Relaxed crystal structures

RbLi2YF6 (P4/mmm), relaxed in r2SCAN:
{"group": "P4/mmm", "cell": {"a": 3.804, "c": 7.781}, "sites": [["Y", "1a", 0, 0, 0], ["Rb", "1b", 0, 0, 0.5], ["Li", "2h", 0.5, 0.5, 0.2505], ["F", "1c", 0.5, 0.5, 0], ["F", "1d", 0.5, 0.5, 0.5], ["F", "4i", 0, 0.5, 0.1966]]}

RbLi2YF6 (Pmc21), relaxed in r2SCAN:
{"group": "Pmc2_1", "cell": {"a": 8.116, "b": 5.405, "c": 6.107}, "sites": [["Y", "2a", 0, 0.2807, 0.96], ["Rb", "2b", 0.5, 0.2752, 0.1644], ["Li", "4c", 0.2736, 0.8212, 0.129], ["F", "2a", 0, 0.9325, 0.1485], ["F", "2b", 0.5, 0.7623, 0.1094], ["F", "4c", 0.247, 0.914, 0.4242], ["F", "4c", 0.1589, 0.496, 0.2067]]}

RbLi2YF6 (Pmma), relaxed in r2SCAN:
{"group": "Pmma", "cell": {"a": 7.107, "b": 7.963, "c": 4.453}, "sites": [["Y", "2e", 0.25, 0, 0.1737], ["Rb", "2f", 0.25, 0.5, 0.9946], ["Li", "4h", 0, 0.2667, 0.5], ["F", "2c", 0, 0, 0.5], ["F", "2d", 0, 0.5, 0.5], ["F", "4g", 0, 0.1727, 0], ["F", "4k", 0.25, 0.232, 0.4407]]}

RbLi2YF6 (P21/m), relaxed in r2SCAN:
{"group": "P2_1/m", "cell": {"a": 5.034, "b": 6.53, "c": 8.619, "beta": 104.59}, "sites": [["Y", "2e", 0.207, 0.25, -0.0141], ["Rb", "2e", 1.0301, 0.25, 0.417], ["Li", "4f", 0.459, -0.0244, 0.2853], ["F", "2b", 0.5, 0, 0], ["F", "2d", 0.5, 0, 0.5], ["F", "4f", 0.0859, -0.01, 0.1548], ["F", "2e", 0.4927, 0.25, 0.2336], ["F", "2e", 0.3241, 0.25, 0.7467]]}

RbLi2YF6 (P21/m), relaxed in r2SCAN:
{"group": "P2_1/m", "cell": {"a": 5.651, "b": 7.3, "c": 6.022, "beta": 91.12}, "sites": [["Rb", "2e", 0.0146, 0.25, 0.5656], ["Li", "2a", 0, 0, 0], ["Li", "2d", 0.5, 0, 0.5], ["Y", "2e", 0.4855, 0.25, 0.0864], ["F", "2e", 0.5671, 0.25, 0.4476], ["F", "2e", 0.8692, 0.25, 0.0111], ["F", "4f", 0.2312, 0.0549, 0.2515], ["F", "4f", 0.3378, 0.0505, 0.8272]]}

RbLi2YF6 (Pmma), relaxed in r2SCAN:
{"group": "Pmma", "cell": {"a": 7.053, "b": 3.688, "c": 10.339}, "sites": [["Y", "2f", 0.25, 0.5, 0.1425], ["Rb", "2f", 0.25, 0.5, 0.6452], ["Li", "2a", 0, 0, 0], ["Li", "2e", 0.25, 0, 0.4036], ["F", "2b", 0, 0.5, 0], ["F", "2c", 0, 0, 0.5], ["F", "2e", 0.25, 0, 0.9953], ["F", "4i", 0.0597, 0, 0.198], ["F", "2f", 0.25, 0.5, 0.3512]]}

RbLi2YF6 (Pmn21), relaxed in r2SCAN:
{"group": "Pmn2_1", "cell": {"a": 7.476, "b": 6.066, "c": 5.414}, "sites": [["Y", "2a", 0, 0.8567, 0.98], ["Rb", "2a", 0, 0.297, 0.5152], ["Li", "4b", 0.2496, 0.7166, 0.515], ["F", "2a", 0, 0.2158, 0.0283], ["F", "2a", 0, 0.7312, 0.3596], ["F", "4b", 0.2202, 1.0004, 0.722], ["F", "4b", 0.1793, 0.5875, 0.8451]]}

RbLi2YF6 (P21), relaxed in r2SCAN:
{"group": "P2_1", "cell": {"a": 5.925, "b": 5.488, "c": 7.81, "beta": 94.37}, "sites": [["Y", "2a", 0.8234, 0.98, 0.7867], ["Rb", "2a", 0.3023, 0.5141, 0.7167], ["Li", "2a", 0.7182, 0.49, 1.0043], ["Li", "2a", 0.7761, 0.4981, 0.4831], ["F", "2a", 0.1812, 0.0547, 0.7662], ["F", "2a", 0.7523, 0.369, 0.7406], ["F", "2a", 0.0384, 0.7024, 0.9649], ["F", "2a", -0.0518, 0.7777, 0.5606], ["F", "2a", 0.5759, 0.813, 0.9526], ["F", "2a", 0.5333, 0.9395, 0.5986]]}

RbLi2YF6 (C2/m), relaxed in r2SCAN:
{"group": "C2/m", "cell": {"a": 8.616, "b": 7.312, "c": 7.979, "beta": 87.04}, "sites": [["Y", "4i", 0.2091, 0, 0.0416], ["Rb", "4i", 0.2354, 0, 0.5259], ["Li", "8j", 0.0065, 0.2705, 0.2588], ["F", "4g", 0, 0.181, 0], ["F", "4h", 0, 0.2826, 0.5], ["F", "4i", 0.0495, 0, 0.2662], ["F", "4i", 0.4124, 0, 0.1978], ["F", "8j", 0.2253, 0.3015, 0.1684]]}

Rb2Y2NF5 (P4/mmm), relaxed in r2SCAN:
{"group": "P4/mmm", "cell": {"a": 4.458, "c": 9.016}, "sites": [["Rb", "1a", 0, 0, 0], ["Rb", "1b", 0, 0, 0.5], ["Y", "2h", 0.5, 0.5, 0.2318], ["N", "1c", 0.5, 0.5, 0], ["F", "1d", 0.5, 0.5, 0.5], ["F", "4i", 0, 0.5, 0.2742]]}

RbLi2YF6 (P4/n), relaxed in PBE:
{"group": "P4/n", "origin": 1, "cell": {"a": 5.998, "c": 7.687}, "sites": [["Y", "2c", 0, 0.5, 0.1889], ["Rb", "2c", 0, 0.5, 0.6814], ["Li", "2a", 0, 0, 0], ["Li", "2b", 0, 0, 0.5], ["F", "4d", 0.25, 0.25, 0], ["F", "8g", 0.0839, 0.2026, 0.3319]]}

RbLi2YF6 (P2/c), relaxed in r2SCAN:
{"group": "P2/c", "cell": {"a": 8.045, "b": 5.51, "c": 5.406, "beta": 87.67}, "sites": [["Y", "2e", 0, 0.2427, 0.25], ["Rb", "2f", 0.5, 0.2535, 0.25], ["Li", "4g", 0.2546, 0.7633, 0.2557], ["F", "2e", 0, 0.8306, 0.25], ["F", "2f", 0.5, 0.7414, 0.25], ["F", "4g", 0.225, 0.9296, 0.5652], ["F", "4g", 0.1724, 0.4626, 0.466]]}
